Relaxed crystal structures

Ni2SbTe2 (P63/mmc), relaxed in r2SCAN+rVV10:
{"group": "P6_3/mmc", "cell": {"a": 3.89, "c": 15.898}, "sites": [["Ni", "4e", 0, 0, 0.1675], ["Sb", "2c", "1/3", "2/3", 0.25], ["Te", "4f", "1/3", "2/3", 0.5914]]}

TaNi2Te2 (Pnma), relaxed in r2SCAN+rVV10:
{"group": "Pnma", "cell": {"a": 6.405, "b": 3.565, "c": 17.314}, "sites": [["Ta", "4c", 0.0962, 0.25, 0.2761], ["Ni", "4c", 0.4001, 0.75, 0.3149], ["Ni", "4c", 0.79, 0.75, 0.3166], ["Te", "4c", 0.0965, 0.75, 0.4062], ["Te", "4c", 0.5927, 0.25, 0.3917]]}

Zr2PTe2 (P-3m1), relaxed in r2SCAN+rVV10:
{"group": "P-3m1", "cell": {"a": 3.83, "c": 10.058}, "sites": [["P", "1a", 0, 0, 0], ["Zr", "2d", "1/3", "2/3", 0.1438], ["Te", "2d", "2/3", "1/3", 0.3309]]}

Bi2Te2S (R-3m), relaxed in HSE06+D3:
{"group": "R-3m", "cell": {"a": 4.192, "c": 29.075}, "sites": [["S", "3a", 0, 0, 0], ["Bi", "6c", 0, 0, 0.3918], ["Te", "6c", 0, 0, 0.2143]]}

V2PTe2 (R-3m), relaxed in r2SCAN+rVV10:
{"group": "R-3m", "cell": {"a": 3.598, "c": 28.519}, "sites": [["P", "3a", 0, 0, 0], ["V", "6c", 0, 0, 0.3753], ["Te", "6c", 0, 0, 0.2286]]}

Ti2PTe2 (P-3c1), relaxed in r2SCAN+rVV10:
{"group": "P-3c1", "cell": {"a": 9.611, "c": 19.902}, "sites": [["P", "2b", 0, 0, 0], ["P", "12g", 0.2861, 0.8575, -0.0001], ["Ti", "4d", "1/3", "2/3", 0.0662], ["Ti", "12g", 0.1898, 0.2387, 0.0664], ["Ti", "12g", 0.4767, 0.0954, 0.0667], ["Te", "4d", "1/3", "2/3", 0.8418], ["Te", "12g", 0.8106, 0.761, 0.157], ["Te", "12g", 0.5233, 0.9035, 0.1577]]}

Ti2PTe2 (P-3m1), relaxed in r2SCAN+rVV10:
{"group": "P-3m1", "cell": {"a": 3.631, "c": 9.748}, "sites": [["P", "1a", 0, 0, 0], ["Ti", "2d", "1/3", "2/3", 0.1359], ["Te", "2d", "2/3", "1/3", 0.3217]]}

Ti2PTe2 (P63/mmc), relaxed in r2SCAN+rVV10:
{"group": "P6_3/mmc", "cell": {"a": 3.656, "c": 19.187}, "sites": [["Ti", "4e", 0, 0, 0.1753], ["P", "2c", "1/3", "2/3", 0.25], ["Te", "4f", "1/3", "2/3", 0.584]]}
